Relaxed surfaces of CoGeAs (Pmn21)

Miller indices refer to the conventional cell with roughly a = 2.8 Å, b = 5.4 Å, c = 5.9 Å. A slab's termination, or an adsorbate's site, needn't be the most stable one. Unless it was free, the lattice is the bulk crystal's, which may come from another functional.

A (110) slab with N added as an adsorbate (6 As, 6 Co, 6 Ge and 1 N atoms), relaxed in RPBE with the first 10 atoms held:
19
Lattice="5.9964 0 0 0 6.2197 0 0 0 20.0165" pbc="T T F"
As 3.862 1.001 5.716
Ge 5.05 4.211 6.109
Co 3.01 3.087 6.355
Ge 2.147 5.33 6.419
Co 5.909 0.148 6.489
As 0.812 2.287 6.561
As 3.891 2.217 8.289
Ge 5.214 5.478 8.568
Co 0.089 1.496 8.758
Co 3.087 4.374 8.758
Ge 2.172 0.367 8.988
As 0.915 3.676 9.226
As 3.977 3.589 10.836
Co 2.918 5.632 11.074
Co 0.176 2.835 11.21
Ge 5.391 0.633 11.25
Ge 2.303 1.937 11.686
As 0.865 4.891 11.976
N 3.584 0.604 12.169

A (110) slab with N added as an adsorbate (6 As, 6 Co, 6 Ge and 1 N atoms), relaxed in RPBE with the first 10 atoms held:
19
Lattice="5.9964 0 0 0 6.2197 0 0 0 20.0165" pbc="T T F"
As 3.862 1.001 5.716
Ge 5.05 4.211 6.109
Co 3.01 3.087 6.355
Ge 2.147 5.33 6.419
Co 5.909 0.148 6.489
As 0.812 2.287 6.561
As 3.891 2.217 8.289
Ge 5.214 5.478 8.568
Co 0.089 1.496 8.758
Co 3.087 4.374 8.758
Ge 2.217 0.407 8.921
As 0.893 3.686 9.234
As 3.838 3.585 10.878
Ge 5.095 0.658 10.98
Co 2.998 5.727 10.988
Co 0.008 2.904 11.188
Ge 1.946 1.694 11.55
As 0.4 5.047 12.235
N 1.978 6.126 12.392

A (110) slab (6 As, 6 Co and 6 Ge atoms), relaxed in RPBE with the first 10 atoms held:
18
Lattice="5.9964 0 0 0 6.2197 0 0 0 20.0165" pbc="T T F"
As 3.862 1.001 5.716
Ge 5.05 4.211 6.109
Co 3.01 3.087 6.355
Ge 2.147 5.33 6.419
Co 5.909 0.148 6.489
As 0.812 2.287 6.561
As 3.891 2.217 8.289
Ge 5.214 5.478 8.568
Co 0.089 1.496 8.758
Co 3.087 4.374 8.758
Ge 2.216 0.392 8.948
As 0.893 3.652 9.23
As 3.812 3.572 10.956
Co 2.911 5.713 11.027
Ge 5.145 0.533 11.1
Co 0.011 2.774 11.163
Ge 2.051 1.651 11.409
As 0.864 4.866 11.797
